Relaxed structures from a DFT study of Cu at the Σ3 (110) twist grain boundary in bcc Mo

They can include metastable forms and reference structures, such as a clean host or a free molecule. Learned potentials proposed many of the starting structures, and made any amorphous part.

A bicrystal and its third vector (CuMo77), relaxed in r2SCAN:
78
Lattice="7.7178 0 -0.0027 0 5.4573 -0.0069 -1.3041 -1.0668 29.0423" pbc="T T T"
Mo 3.857 1.381 0.009
Mo 3.858 4.11 0.011
Mo 1.274 0.447 0.082
Mo 6.439 2.296 0.077
Mo 1.274 3.175 0.077
Mo 6.439 5.027 0.074
Mo 5.142 0.461 2.273
Mo -0.002 1.372 2.283
Mo 2.571 2.284 2.272
Mo 5.142 3.191 2.269
Mo -0.002 4.098 2.287
Mo 2.571 5.012 2.27
Mo 1.285 0.461 4.5
Mo 3.855 1.373 4.491
Mo 6.426 2.284 4.502
Mo 1.283 3.189 4.498
Mo 3.855 4.099 4.494
Mo 6.425 5.015 4.498
Mo 5.136 0.46 6.73
Mo -0.007 1.373 6.727
Mo 2.572 2.282 6.731
Mo 5.136 3.192 6.727
Mo -0.004 4.101 6.729
Mo 2.569 5.012 6.729
Mo 1.282 0.459 8.957
Mo 3.852 1.372 8.961
Mo 6.423 2.284 8.958
Mo 1.28 3.188 8.952
Mo 3.851 4.101 8.967
Mo 6.422 5.014 8.956
Mo 5.135 0.458 11.193
Mo -0.009 1.379 11.169
Mo 2.568 2.275 11.189
Mo 5.133 3.187 11.184
Mo -0.004 4.111 11.174
Mo 2.556 5.007 11.183
Mo 6.449 -0.425 13.358
Mo 1.294 0.436 13.435
Mo 3.844 1.345 13.438
Mo 6.436 2.311 13.379
Mo 1.264 3.163 13.352
Mo 3.844 4.082 13.461
Mo -0.005 1.269 15.619
Cu 2.619 0.276 15.743
Mo 5.084 2.107 15.711
Mo 2.555 3.003 15.677
Mo 0.03 4.003 15.664
Mo 5.142 4.848 15.691
Mo 1.258 -0.596 17.884
Mo 6.421 0.306 17.897
Mo 3.862 1.238 17.922
Mo 1.294 2.104 17.852
Mo 6.422 3.034 17.881
Mo 3.82 3.992 17.853
Mo 5.138 -0.601 20.105
Mo 2.553 0.308 20.106
Mo -0.021 1.222 20.1
Mo 5.128 2.144 20.098
Mo 2.554 3.041 20.103
Mo -0.016 3.935 20.096
Mo 1.264 -0.602 22.332
Mo 6.412 0.309 22.331
Mo 3.84 1.22 22.33
Mo 1.263 2.126 22.334
Mo 6.415 3.038 22.346
Mo 3.839 3.949 22.332
Mo 2.55 0.309 24.544
Mo 2.55 3.038 24.545
Mo 5.123 -0.6 24.561
Mo -0.02 1.217 24.562
Mo 5.125 2.125 24.557
Mo -0.025 3.949 24.555
Mo 3.824 3.957 26.75
Mo 1.27 -0.615 26.758
Mo 6.405 0.296 26.822
Mo 3.825 1.233 26.753
Mo 1.269 2.118 26.753
Mo 6.405 3.025 26.82
